Relaxed point defects in Ca2Ge3O8 (C2/m)

Each is one defect in a periodic cell, named by the atoms that it adds and removes. Nearby atoms may have rearranged, and its site needn't be the most stable one. Unless it was free, the lattice is the bulk crystal's, which may come from another functional.

One O vacancy (Ca12Ge18O47, charge +2), loosely relaxed in r2SCAN:
77
Lattice="3.3723 0 -9.2433 5.5714 8.82 -0.0125 5.5714 -8.82 -0.0125" pbc="T T T"
Ge 8.948 2.97 -9.239
O 13.183 1.292 -8.934
O 7.699 -4.326 -8.719
O 7.684 -1.703 -8.75
O 13.254 -1.275 -8.744
O 7.664 1.675 -8.745
O 7.68 4.289 -8.697
Ca 11.118 -0.012 -8.562
Ca 5.608 -2.975 -8.466
Ca 5.587 2.927 -8.448
O 9.371 -3.009 -7.389
O 3.739 0.098 -7.377
O 9.354 2.961 -7.368
Ge 7.994 -7.236 -7.201
O 9.383 -0.006 -7.118
Ge 8.138 -1.402 -6.964
Ge 8.133 1.395 -6.959
O 9.404 5.938 -7.02
Ge 8.174 7.314 -6.954
O 9.324 -6.015 -6.932
Ge 8.094 -4.486 -6.9
Ge 8.116 4.528 -6.903
O 6.888 -0.011 -6.849
O 6.841 -5.892 -6.747
O 6.913 5.983 -6.684
O 6.876 -2.964 -6.498
O 12.498 0.181 -6.472
O 6.847 2.973 -6.492
Ca 5.201 -0.033 -5.457
Ca 10.596 -2.987 -5.426
Ca 10.58 2.952 -5.369
O 8.545 -1.65 -5.155
O 8.54 -4.258 -5.11
O 3.026 -1.044 -5.113
O 8.507 1.63 -5.141
O 8.528 4.248 -5.107
Ge 7.259 -2.938 -4.625
Ge 12.662 -0.14 -4.608
Ge 7.228 2.937 -4.641
O 11.648 1.315 -4.193
O 5.97 -4.229 -4.144
O 5.979 -1.638 -4.126
O 11.462 -1.371 -4.131
O 5.905 1.635 -4.132
O 5.945 4.233 -4.125
Ca 3.904 -2.888 -3.886
Ca 9.402 -0.009 -3.859
Ca 3.94 2.986 -3.826
O 7.657 -2.945 -2.765
O 2.088 -0.01 -2.779
O 7.619 2.915 -2.789
O 7.684 -5.893 -2.539
O 7.639 -0.004 -2.472
O 7.649 5.877 -2.532
Ge 6.457 -7.272 -2.331
Ge 6.418 -4.504 -2.348
Ge 6.403 -1.407 -2.307
Ge 6.381 1.378 -2.309
Ge 6.403 4.477 -2.324
Ge 6.393 7.218 -2.275
O 5.182 -5.922 -2.215
O 5.152 -0.021 -2.126
O 5.155 5.857 -2.113
O 5.163 -2.984 -1.882
O 10.776 -0.042 -1.93
O 5.152 2.958 -1.864
Ca 8.915 2.988 -0.89
Ca 8.917 -2.951 -0.768
Ca 3.384 -0.018 -0.726
O 6.861 -4.295 -0.533
O 6.854 -1.688 -0.51
O 1.306 -1.311 -0.479
O 1.286 1.296 -0.509
O 6.842 1.662 -0.516
O 6.865 4.25 -0.523
Ge 5.591 8.805 -0.064
Ge 5.582 -3.003 -0.018

One Ca vacancy (Ca11Ge18O48, charge -1, atomic moments summing to 0.8 μB), loosely relaxed in r2SCAN:
77
Lattice="3.3723 0 -9.2433 5.5714 8.82 -0.0125 5.5714 -8.82 -0.0125" pbc="T T T"
O 7.663 -1.651 -8.758
O 13.218 -1.312 -8.79
O 13.218 1.306 -8.791
O 7.662 1.646 -8.757
O 7.659 -4.237 -8.745
O 7.658 4.231 -8.745
Ca 11.16 -0.003 -8.539
Ca 5.58 -2.912 -8.448
Ca 5.579 2.906 -8.449
O 9.353 -2.951 -7.393
O 3.722 -0.003 -7.384
O 9.353 2.946 -7.392
O 9.343 -5.887 -7.11
O 9.362 -0.003 -7.138
O 9.343 5.881 -7.109
Ge 8.115 -7.301 -6.961
Ge 8.114 7.295 -6.961
Ge 8.1 -4.502 -6.934
Ge 8.104 -1.39 -6.945
Ge 8.104 1.384 -6.945
Ge 8.099 4.497 -6.934
O 6.848 -5.885 -6.786
O 6.867 -0.003 -6.812
O 6.848 5.879 -6.786
O 12.366 -0.003 -6.555
O 6.882 -2.961 -6.495
O 6.881 2.956 -6.494
Ca 10.616 -2.956 -5.408
Ca 10.617 2.95 -5.408
O 8.56 -4.258 -5.126
O 8.569 -1.651 -5.147
O 2.822 -1.32 -5.13
O 2.821 1.315 -5.131
O 8.568 1.645 -5.146
O 8.56 4.253 -5.126
Ge 12.749 -0.003 -4.678
Ge 7.281 -2.938 -4.623
Ge 7.282 2.932 -4.624
O 5.981 -4.237 -4.137
O 6.03 -1.647 -4.102
O 11.475 -1.297 -4.134
O 11.475 1.291 -4.134
O 6.029 1.645 -4.102
O 5.982 4.231 -4.136
Ca 3.958 -2.818 -3.94
Ca 9.444 -0.003 -3.871
Ca 3.957 2.812 -3.939
O 7.692 -2.986 -2.754
O 2.05 -0.003 -2.773
O 7.69 2.978 -2.754
O 7.674 -5.905 -2.542
O 7.689 -0.002 -2.451
O 7.674 5.899 -2.543
Ge 6.411 -7.274 -2.327
Ge 6.438 -4.502 -2.33
Ge 6.42 -1.382 -2.322
Ge 6.421 1.379 -2.321
Ge 6.438 4.497 -2.329
Ge 6.411 7.268 -2.327
O 5.179 -5.878 -2.136
O 5.188 -0.002 -2.075
O 5.179 5.872 -2.136
O 5.182 -2.963 -1.883
O 10.736 -0.004 -1.889
O 5.182 2.957 -1.883
Ca 8.935 -2.967 -0.78
Ca 3.349 -0.003 -0.771
Ca 8.936 2.961 -0.779
O 6.866 -4.269 -0.51
O 6.867 -1.672 -0.519
O 1.289 -1.301 -0.508
O 1.288 1.294 -0.508
O 6.867 1.668 -0.517
O 6.867 4.264 -0.509
Ge 5.58 -2.96 -0.016
Ge 11.133 -0.004 -0.025
Ge 5.579 2.955 -0.014

One Ge vacancy (Ca12Ge17O48, charge -4), loosely relaxed in r2SCAN:
77
Lattice="3.3723 0 -9.2433 5.5714 8.82 -0.0125 5.5714 -8.82 -0.0125" pbc="T T T"
Ge 9.015 -2.869 -9.182
Ge 14.464 -0.002 -9.201
O 13.176 1.219 -8.996
O 7.639 -1.617 -8.79
O 13.183 -1.381 -8.785
O 7.638 1.649 -8.782
O 7.64 4.213 -8.781
O 7.831 -4.219 -8.652
Ca 5.563 2.931 -8.476
Ca 5.6 -2.94 -8.405
Ca 11.284 0.064 -8.404
O 3.89 -0.345 -7.453
O 9.476 -2.59 -7.419
O 9.315 2.925 -7.396
O 9.341 0.085 -7.128
O 9.338 5.779 -7.129
O 6.51 -5.663 -7.012
O 9.691 -5.661 -6.88
Ge 8.1 -4.967 -6.947
Ge 8.1 -1.347 -6.946
Ge 8.1 1.421 -6.946
Ge 8.1 4.454 -6.946
Ge 8.1 7.252 -6.947
O 6.859 0.086 -6.765
O 6.862 5.779 -6.765
O 6.722 -2.588 -6.473
O 6.886 2.924 -6.497
O 12.311 -0.345 -6.44
Ca 10.6 -2.941 -5.488
Ca 4.918 0.064 -5.489
Ca 10.637 2.931 -5.417
O 8.368 -4.219 -5.241
O 8.561 -1.617 -5.103
O 3.018 -1.381 -5.108
O 8.563 1.65 -5.111
O 8.56 4.214 -5.112
O 3.025 1.218 -4.897
Ge 7.184 -2.869 -4.711
Ge 1.737 -0.002 -4.692
Ge 7.273 2.934 -4.617
O 5.916 -4.198 -4.134
O 5.921 -1.581 -4.096
O 11.55 -1.341 -4.124
O 11.531 1.286 -4.148
O 5.986 1.645 -4.133
O 5.983 4.243 -4.142
Ca 3.87 2.95 -4.004
Ca 9.516 -0.007 -3.887
Ca 3.9 -2.943 -3.847
O 7.641 -2.936 -2.81
O 2.065 -0.034 -2.727
O 7.666 2.947 -2.739
O 7.651 -5.865 -2.528
O 7.662 0.025 -2.55
O 7.668 5.851 -2.502
Ge 6.414 -7.301 -2.325
Ge 6.414 -4.47 -2.325
Ge 6.414 -1.362 -2.325
Ge 6.414 1.396 -2.325
Ge 6.414 4.489 -2.325
Ge 6.414 7.279 -2.325
O 5.177 -5.866 -2.122
O 5.166 0.024 -2.099
O 5.16 5.851 -2.147
O 10.763 -0.034 -1.923
O 5.163 2.946 -1.91
O 5.187 -2.936 -1.839
Ca 8.927 -2.943 -0.802
Ca 3.312 -0.007 -0.763
O 6.906 -1.581 -0.553
Ca 8.959 2.949 -0.646
O 6.911 -4.199 -0.516
O 1.277 -1.341 -0.527
O 1.297 1.286 -0.502
O 6.843 1.646 -0.516
O 6.845 4.243 -0.507
Ge 5.556 2.934 -0.032

One Ge vacancy (Ca12Ge17O48, charge -3, atomic moments summing to 0.8 μB), loosely relaxed in r2SCAN:
77
Lattice="3.3723 0 -9.2433 5.5714 8.82 -0.0125 5.5714 -8.82 -0.0125" pbc="T T T"
Ge 9.013 -2.877 -9.184
Ge 3.366 -0.025 -9.179
O 13.19 1.217 -8.996
O 7.641 -1.625 -8.789
O 13.198 -1.36 -8.79
O 7.643 1.653 -8.779
O 7.644 4.22 -8.776
O 7.826 -4.231 -8.648
Ca 5.565 2.931 -8.466
Ca 5.604 -2.941 -8.408
Ca 11.243 0.045 -8.413
O 9.473 -2.616 -7.417
O 3.882 -0.31 -7.438
O 9.317 2.931 -7.394
O 9.341 0.076 -7.123
O 9.338 5.798 -7.124
O 6.542 -5.737 -7.026
O 9.656 -5.74 -6.863
Ge 8.099 -4.958 -6.946
Ge 8.1 -1.357 -6.946
Ge 8.1 1.418 -6.946
Ge 8.1 4.462 -6.946
Ge 8.1 7.256 -6.947
O 6.86 0.076 -6.771
O 6.862 5.799 -6.769
O 6.726 -2.614 -6.475
O 12.319 -0.308 -6.457
O 6.883 2.93 -6.498
Ca 10.596 -2.941 -5.485
Ca 4.963 0.041 -5.483
Ca 10.634 2.932 -5.426
O 8.374 -4.23 -5.244
O 8.559 -1.624 -5.103
O 3.003 -1.358 -5.104
O 8.557 1.653 -5.113
O 8.555 4.22 -5.116
O 3.01 1.22 -4.903
Ge 7.186 -2.876 -4.708
Ge 12.833 -0.026 -4.716
Ge 7.269 2.94 -4.621
O 11.532 1.286 -4.152
O 5.92 -4.205 -4.136
O 5.925 -1.587 -4.096
O 11.532 -1.336 -4.12
O 5.976 1.652 -4.132
O 5.979 4.25 -4.14
Ca 3.89 2.988 -3.978
Ca 3.903 -2.942 -3.853
Ca 9.497 -0.002 -3.886
O 7.642 -2.941 -2.809
O 2.071 -0.015 -2.748
O 7.663 2.952 -2.744
O 7.651 -5.867 -2.532
O 7.662 0.026 -2.541
O 7.667 5.86 -2.509
Ge 6.414 -7.288 -2.326
Ge 6.413 -4.465 -2.325
Ge 6.414 -1.363 -2.324
Ge 6.414 1.4 -2.324
Ge 6.415 4.491 -2.324
Ge 6.415 7.268 -2.326
O 5.177 -5.868 -2.118
O 5.166 0.026 -2.107
O 5.162 5.86 -2.141
O 10.76 -0.017 -1.906
O 5.164 2.952 -1.905
O 5.185 -2.941 -1.84
Ca 8.925 -2.942 -0.796
Ca 3.331 -0.003 -0.763
Ca 8.94 2.981 -0.668
O 6.903 -1.587 -0.552
O 6.907 -4.206 -0.513
O 1.296 -1.335 -0.531
O 1.297 1.285 -0.5
O 6.851 1.652 -0.517
O 6.85 4.249 -0.509
Ge 5.559 2.94 -0.027

One interstitial O atom (Ca12Ge18O49, charge -2), loosely relaxed in r2SCAN:
79
Lattice="3.3723 0 -9.2433 5.5714 8.82 -0.0125 5.5714 -8.82 -0.0125" pbc="T T T"
Ge 9.039 2.835 -9.224
O 7.596 1.612 -8.863
O 7.686 -4.262 -8.764
O 7.662 -1.687 -8.763
O 13.113 -1.15 -8.775
O 13.181 1.398 -8.768
O 7.883 4.223 -8.608
Ca 5.567 -2.971 -8.48
Ca 5.675 2.949 -8.466
Ca 11.008 0.156 -8.433
O 9.6 2.122 -7.597
O 9.367 -2.995 -7.388
O 3.717 0.204 -7.388
O 10.26 4.347 -7.183
O 9.416 -5.815 -7.127
O 9.42 6.522 -7.106
Ge 8.155 -7.173 -6.953
O 9.331 -0.239 -7.011
Ge 8.087 1.271 -6.987
Ge 8.579 4.873 -6.999
Ge 8.129 -4.479 -6.946
Ge 8.063 -1.497 -6.911
Ge 7.951 7.499 -6.921
O 6.826 -0.113 -6.813
O 6.951 5.94 -6.826
O 6.934 -5.86 -6.701
O 6.901 -2.966 -6.5
O 12.351 0.094 -6.477
O 6.795 2.634 -6.538
Ca 10.571 2.922 -5.568
Ca 5.013 -0.058 -5.452
Ca 10.659 -2.917 -5.447
O 8.551 1.615 -5.156
O 8.481 4.268 -5.239
O 8.574 -4.245 -5.121
O 8.52 -1.703 -5.071
O 2.878 -1.22 -5.051
O 2.976 1.33 -5.114
Ge 7.232 2.911 -4.775
Ge 7.232 -8.738 -4.583
Ge 7.257 -2.99 -4.61
O 5.916 1.616 -4.187
O 5.944 4.225 -4.202
O 5.976 -4.278 -4.119
O 5.934 -1.696 -4.141
O 11.498 -1.259 -4.127
O 11.53 1.353 -4.119
Ca 3.876 -2.953 -3.899
Ca 9.459 0.006 -3.934
Ca 3.903 2.942 -3.867
O 7.651 2.954 -2.896
O 7.65 -2.961 -2.732
O 2.045 0.035 -2.714
O 7.629 -0.047 -2.627
O 7.671 -5.877 -2.483
O 7.62 5.897 -2.546
Ge 6.396 1.361 -2.435
Ge 6.396 4.449 -2.378
Ge 6.396 -7.242 -2.303
Ge 6.428 -4.49 -2.313
Ge 6.401 -1.404 -2.336
Ge 6.36 7.265 -2.318
O 5.137 -0.032 -2.174
O 5.133 5.855 -2.153
O 5.174 -5.85 -2.098
O 5.166 -2.962 -1.882
O 10.691 0.052 -1.904
O 5.168 2.937 -1.903
Ca 3.328 -0.05 -0.765
Ca 8.901 2.972 -0.836
Ca 8.956 -2.937 -0.685
O 6.92 1.601 -0.713
O 6.889 4.195 -0.609
O 6.902 -4.223 -0.503
O 6.851 -1.62 -0.518
O 1.191 -1.281 -0.505
O 1.262 1.326 -0.49
Ge 5.58 -2.95 -0.014
Ge 11.073 0.078 -0.039

One interstitial O atom (Ca12Ge18O49, charge -1, atomic moments summing to 0.9 μB), loosely relaxed in r2SCAN:
79
Lattice="3.3723 0 -9.2433 5.5714 8.82 -0.0125 5.5714 -8.82 -0.0125" pbc="T T T"
Ge 14.467 0.051 -9.266
O 7.674 -4.267 -8.759
O 7.622 -1.686 -8.762
O 13.136 -1.19 -8.767
O 13.204 1.374 -8.756
O 7.639 1.616 -8.829
O 7.847 4.228 -8.697
Ca 5.531 -2.995 -8.484
Ca 11.064 0.123 -8.465
Ca 5.654 2.947 -8.475
O 9.673 2.248 -7.611
O 9.338 -2.967 -7.389
O 3.722 0.127 -7.369
O 10.082 4.193 -7.2
O 9.409 -5.841 -7.107
O 9.312 -0.17 -7.095
O 9.362 6.305 -7.091
Ge 8.134 1.318 -6.991
Ge 8.321 4.727 -6.955
Ge 8.138 -7.205 -6.939
Ge 8.125 -4.48 -6.946
Ge 8.038 -1.454 -6.933
Ge 7.986 7.441 -6.923
O 6.827 -0.022 -6.798
O 6.872 5.924 -6.818
O 6.919 -5.861 -6.699
O 6.993 2.897 -6.585
O 6.859 -2.955 -6.5
O 12.367 0.064 -6.483
Ca 10.619 -2.91 -5.428
Ca 5.015 -0.047 -5.422
Ca 10.614 2.925 -5.431
O 8.575 1.638 -5.172
O 8.564 -4.224 -5.128
O 8.51 -1.663 -5.112
O 2.892 -1.244 -5.071
O 2.972 1.315 -5.107
O 8.519 4.306 -5.144
Ge 7.273 2.951 -4.735
Ge 7.235 -8.768 -4.591
Ge 7.254 -2.964 -4.619
O 5.958 1.646 -4.235
O 5.959 4.24 -4.195
O 5.985 -4.26 -4.112
O 5.943 -1.682 -4.142
O 11.504 -1.268 -4.125
O 11.54 1.329 -4.107
Ca 3.888 -2.913 -3.866
Ca 9.465 0.003 -3.916
Ca 3.901 2.95 -3.886
O 7.661 2.938 -2.873
O 7.656 -2.944 -2.742
O 2.057 0.017 -2.717
O 7.634 -0.041 -2.623
O 7.68 -5.877 -2.475
Ge 6.405 1.367 -2.455
O 7.632 5.9 -2.527
Ge 6.405 4.471 -2.384
Ge 6.414 -7.252 -2.293
Ge 6.434 -4.487 -2.308
Ge 6.401 -1.399 -2.336
Ge 6.374 7.269 -2.313
O 5.136 -0.014 -2.219
O 5.142 5.861 -2.156
O 5.183 -5.86 -2.114
O 5.167 -2.958 -1.877
O 10.706 0.039 -1.887
O 5.171 2.932 -1.93
Ca 3.344 -0.038 -0.771
Ca 8.916 2.949 -0.835
Ca 8.949 -2.932 -0.719
O 6.897 1.585 -0.712
O 6.893 4.186 -0.614
O 6.891 -4.22 -0.499
O 6.831 -1.611 -0.519
O 1.213 -1.292 -0.493
O 1.276 1.312 -0.479
Ge 5.566 -2.944 -0.012
Ge 5.649 2.847 -0.05

One interstitial Ca atom (Ca13Ge18O48, charge +2), loosely relaxed in r2SCAN:
79
Lattice="3.3723 0 -9.2433 5.5714 8.82 -0.0125 5.5714 -8.82 -0.0125" pbc="T T T"
Ge 9.047 -2.946 -9.214
Ge 8.928 2.958 -9.243
Ge 8.95 8.783 -9.227
O 7.761 -1.602 -8.771
O 13.24 -1.325 -8.758
O 7.631 -4.262 -8.738
O 13.207 1.274 -8.738
O 7.668 1.692 -8.713
O 7.683 4.265 -8.719
Ca 11.132 -0.014 -8.489
Ca 5.561 2.941 -8.469
Ca 10.957 4.65 -7.619
O 9.358 -2.993 -7.373
O 3.748 -0.012 -7.362
O 9.391 2.967 -7.357
O 9.326 -5.913 -7.114
O 9.335 -0.001 -7.098
O 9.286 5.872 -7.003
Ge 8.055 -7.282 -6.932
Ge 8.181 -4.495 -6.91
Ge 8.053 -1.367 -6.939
Ge 8.096 1.379 -6.924
Ge 7.978 4.513 -6.887
Ge 8.068 7.288 -6.936
O 6.824 0.021 -6.805
O 6.783 5.915 -6.764
O 6.808 -5.82 -6.727
O 6.871 -2.905 -6.503
O 12.393 0.021 -6.51
O 6.837 2.936 -6.501
Ca 10.586 -2.921 -5.368
Ca 5.027 0.005 -5.415
Ca 10.535 2.831 -5.192
O 8.537 -4.228 -5.111
O 8.518 -1.632 -5.14
O 2.936 -1.274 -5.124
O 2.929 1.315 -5.125
O 8.495 1.616 -5.117
O 8.489 4.204 -5.114
Ge 7.253 -2.922 -4.623
Ge 12.813 0.003 -4.641
Ge 7.203 2.909 -4.625
O 5.952 -4.226 -4.159
O 11.499 -1.275 -4.154
O 5.908 4.201 -4.158
O 5.956 -1.628 -4.114
O 11.529 1.258 -4.1
O 5.933 1.62 -4.101
Ca 3.915 -2.926 -4.006
Ca 9.429 -0.031 -3.857
Ca 3.865 2.921 -3.86
O 7.608 -2.953 -2.753
O 7.614 2.946 -2.762
O 2.074 -0.012 -2.739
O 7.592 5.873 -2.689
O 7.65 -5.893 -2.483
O 7.646 0.011 -2.466
Ge 6.347 4.47 -2.377
Ge 6.339 7.302 -2.358
Ge 6.416 -7.287 -2.304
Ge 6.408 -4.504 -2.349
Ge 6.394 -1.373 -2.316
Ge 6.392 1.382 -2.305
O 5.153 -5.885 -2.213
O 5.146 5.875 -2.164
O 5.146 0.002 -2.093
O 10.716 -0.004 -1.862
O 5.084 -2.943 -1.841
O 5.152 2.985 -1.849
Ca 8.977 2.774 -0.859
Ca 8.941 -2.951 -0.786
Ca 2.93 -2.839 -0.701
Ca 3.351 0.146 -0.715
O 6.838 -4.27 -0.533
O 6.896 -1.667 -0.531
O 1.306 -1.328 -0.542
O 1.255 1.295 -0.481
O 6.838 1.673 -0.499
O 6.924 4.287 -0.533

One interstitial Ge atom (Ca12Ge19O48, charge +4), loosely relaxed in r2SCAN:
79
Lattice="3.3723 0 -9.2433 5.5714 8.82 -0.0125 5.5714 -8.82 -0.0125" pbc="T T T"
Ge 8.931 -5.881 -9.245
Ge 8.93 -2.906 -9.243
Ge 8.93 2.94 -9.241
Ge 8.928 8.783 -9.242
O 13.295 1.504 -8.852
O 7.723 -4.445 -8.839
O 7.607 -1.737 -8.738
O 13.177 -1.206 -8.75
O 7.695 1.61 -8.718
O 7.696 4.27 -8.718
Ca 5.508 -2.922 -8.492
Ca 11.08 -0.019 -8.505
Ca 5.925 2.941 -8.368
O 9.339 -5.881 -7.392
O 9.284 -3.021 -7.396
O 3.713 0.08 -7.382
O 9.354 2.94 -7.384
O 9.338 -0.063 -7.103
O 9.338 5.942 -7.102
Ge 8.053 -7.31 -6.866
Ge 8.053 -4.45 -6.866
Ge 8.059 -1.398 -6.922
Ge 8.136 1.358 -6.901
Ge 8.137 4.521 -6.9
Ge 8.059 7.278 -6.921
O 6.892 -5.88 -6.753
O 6.839 -0.013 -6.784
O 6.839 5.891 -6.783
O 6.825 -3.016 -6.513
O 12.397 0.075 -6.525
O 6.884 2.94 -6.449
Ca 10.623 -2.917 -5.387
Ca 5.052 -0.023 -5.374
Ca 10.585 2.94 -5.442
O 8.552 -4.284 -5.121
O 8.506 -1.69 -5.137
O 2.935 -1.251 -5.124
O 2.98 1.342 -5.108
O 8.543 1.632 -5.114
O 8.544 4.248 -5.113
Ge 7.245 -8.789 -4.622
Ge 7.245 -2.972 -4.623
Ge 7.247 2.94 -4.618
O 5.937 -4.281 -4.122
O 5.985 -1.689 -4.107
O 11.556 -1.252 -4.12
O 11.507 1.34 -4.137
O 5.949 1.631 -4.127
O 5.949 4.248 -4.127
Ca 3.864 -2.915 -3.853
Ca 9.436 -0.026 -3.866
Ca 3.908 2.939 -3.802
O 7.608 2.94 -2.787
O 7.665 -3.015 -2.732
O 2.094 0.073 -2.718
O 7.596 -5.881 -2.498
O 7.65 -0.012 -2.456
O 7.651 5.892 -2.455
Ge 6.438 -7.312 -2.38
Ge 6.438 -4.45 -2.377
Ge 6.43 -1.399 -2.321
Ge 6.354 1.358 -2.34
Ge 6.354 4.522 -2.34
Ge 6.43 7.278 -2.321
O 5.152 -0.063 -2.139
O 5.151 5.942 -2.139
O 5.151 -5.882 -1.854
O 10.779 0.076 -1.86
O 5.134 2.94 -1.854
O 5.207 -3.018 -1.849
Ca 8.562 2.94 -0.866
Ca 8.978 -2.925 -0.749
Ca 3.409 -0.018 -0.737
O 6.882 -1.738 -0.503
O 1.311 -1.202 -0.491
O 6.791 1.609 -0.522
O 6.791 4.27 -0.521
O 6.768 -4.447 -0.408
O 1.195 1.506 -0.396

One interstitial Ge atom (Ca12Ge19O48, charge +2), loosely relaxed in r2SCAN:
79
Lattice="3.3723 0 -9.2433 5.5714 8.82 -0.0125 5.5714 -8.82 -0.0125" pbc="T T T"
Ge 9.082 -2.963 -9.207
Ge 8.958 8.75 -9.228
O 7.792 -4.305 -8.787
O 7.767 -1.62 -8.772
O 13.231 -1.353 -8.746
O 13.225 1.234 -8.748
O 7.609 4.255 -8.727
O 7.733 1.694 -8.64
Ca 11.105 -0.004 -8.491
Ca 5.522 2.939 -8.478
Ge 10.629 4.978 -7.766
O 9.357 -2.976 -7.353
O 3.733 -0.047 -7.351
O 9.537 3.351 -7.445
O 9.337 -5.917 -7.083
O 9.295 -0.029 -7.086
O 9.254 5.876 -6.979
Ge 8.074 -7.283 -6.94
Ge 8.102 -4.517 -6.939
Ge 8.045 -1.459 -6.938
Ge 7.977 1.245 -6.879
Ge 7.917 4.471 -6.888
Ge 7.987 7.337 -6.916
O 6.83 -5.889 -6.776
O 6.758 -0.079 -6.803
O 6.778 5.904 -6.74
O 6.85 -2.939 -6.472
O 12.368 0.002 -6.505
O 6.844 2.893 -6.507
Ca 10.545 -2.93 -5.351
Ca 4.98 -0.031 -5.373
Ca 10.599 2.869 -5.334
O 8.525 1.629 -5.169
O 8.505 -4.255 -5.128
O 8.498 -1.639 -5.124
O 2.908 -1.305 -5.12
O 2.923 1.277 -5.124
O 8.461 4.205 -5.125
Ge 7.238 -2.952 -4.613
Ge 12.793 0.003 -4.621
Ge 7.217 2.897 -4.61
O 11.488 -1.269 -4.162
O 5.89 4.17 -4.193
O 5.934 -4.252 -4.131
O 5.937 -1.65 -4.106
O 11.516 1.283 -4.1
O 5.958 1.593 -4.115
Ca 3.902 -2.956 -3.962
Ca 9.433 -0.021 -3.856
Ca 3.846 2.904 -3.888
O 7.606 -2.961 -2.758
O 7.608 2.936 -2.758
O 2.069 -0.023 -2.733
O 7.573 5.862 -2.677
O 7.639 -5.913 -2.486
O 7.635 0.006 -2.462
Ge 6.301 4.47 -2.423
Ge 6.339 7.293 -2.361
Ge 6.4 -7.295 -2.294
Ge 6.404 -4.518 -2.332
Ge 6.386 -1.391 -2.315
Ge 6.386 1.381 -2.299
O 5.108 5.886 -2.236
O 5.154 -5.899 -2.136
O 5.149 -0.001 -2.089
O 10.718 -0.032 -1.859
O 5.103 2.947 -1.868
O 5.097 -2.949 -1.829
Ca 8.934 -2.943 -0.819
Ca 8.954 2.798 -0.774
Ca 2.956 -2.906 -0.67
Ca 3.364 0.131 -0.708
O 6.806 4.317 -0.619
O 6.912 -4.252 -0.548
O 6.904 -1.657 -0.529
O 1.304 -1.371 -0.536
O 1.272 1.26 -0.472
O 6.826 1.696 -0.487
Ge 5.544 2.997 -0.023

One interstitial Ge atom (Ca12Ge19O48, charge +3, atomic moments summing to 0.9 μB), loosely relaxed in r2SCAN:
79
Lattice="3.3723 0 -9.2433 5.5714 8.82 -0.0125 5.5714 -8.82 -0.0125" pbc="T T T"
Ge 9.071 -2.954 -9.232
Ge 8.936 2.981 -9.231
Ge 8.96 8.768 -9.238
O 7.734 -4.278 -8.799
O 7.776 -1.588 -8.797
O 13.262 -1.358 -8.757
O 13.205 1.235 -8.751
O 7.653 4.246 -8.7
O 7.746 1.693 -8.624
Ca 11.104 -0.004 -8.485
Ca 5.52 2.936 -8.462
Ge 10.697 4.789 -7.689
O 9.319 -2.973 -7.369
O 3.744 -0.02 -7.359
O 9.578 3.285 -7.387
O 9.291 -5.917 -7.107
O 9.291 -0.019 -7.06
Ge 8.088 -4.516 -6.96
Ge 8.045 -1.432 -6.984
O 9.354 5.816 -7.034
Ge 8.041 -7.294 -6.95
Ge 7.962 1.254 -6.851
Ge 7.951 4.477 -6.877
Ge 8.045 7.338 -6.941
O 6.753 -5.835 -6.816
O 6.745 -0.082 -6.815
O 6.837 5.915 -6.747
O 6.734 -3.027 -6.566
O 12.371 -0.008 -6.516
O 6.844 2.893 -6.498
Ca 10.556 -2.933 -5.398
Ca 4.981 -0.005 -5.367
O 8.472 -4.249 -5.156
O 8.422 -1.677 -5.185
Ca 10.566 2.836 -5.245
O 2.938 -1.307 -5.142
O 2.889 1.301 -5.135
O 8.491 1.62 -5.127
O 8.471 4.208 -5.114
Ge 7.191 -2.972 -4.628
Ge 12.79 -0.019 -4.642
Ge 7.198 2.922 -4.606
O 11.492 -1.309 -4.161
O 5.879 4.201 -4.191
O 5.918 -4.257 -4.132
O 5.927 -1.648 -4.119
O 11.504 1.238 -4.105
O 5.94 1.629 -4.092
Ca 3.905 -2.948 -3.956
Ca 9.422 -0.07 -3.878
Ca 3.835 2.927 -3.883
O 7.607 -2.963 -2.776
O 2.076 -0.036 -2.751
O 7.596 2.99 -2.734
O 7.58 5.851 -2.659
O 7.641 -5.916 -2.492
O 7.642 0.013 -2.477
Ge 6.317 4.486 -2.423
Ge 6.345 7.306 -2.353
Ge 6.398 -7.302 -2.309
Ge 6.406 -4.52 -2.332
Ge 6.393 -1.387 -2.324
Ge 6.401 1.383 -2.296
O 5.153 -5.9 -2.178
O 5.143 5.88 -2.16
O 5.155 0.011 -2.097
O 10.715 -0.026 -1.871
O 5.099 -2.939 -1.84
O 5.153 3.037 -1.825
Ca 8.933 -2.959 -0.802
Ca 8.977 2.798 -0.799
Ca 2.946 -2.855 -0.656
Ca 3.361 0.168 -0.727
O 6.89 -4.263 -0.537
O 6.91 -1.66 -0.536
O 1.319 -1.333 -0.539
O 1.262 1.283 -0.484
O 6.834 1.699 -0.49
O 6.912 4.333 -0.403
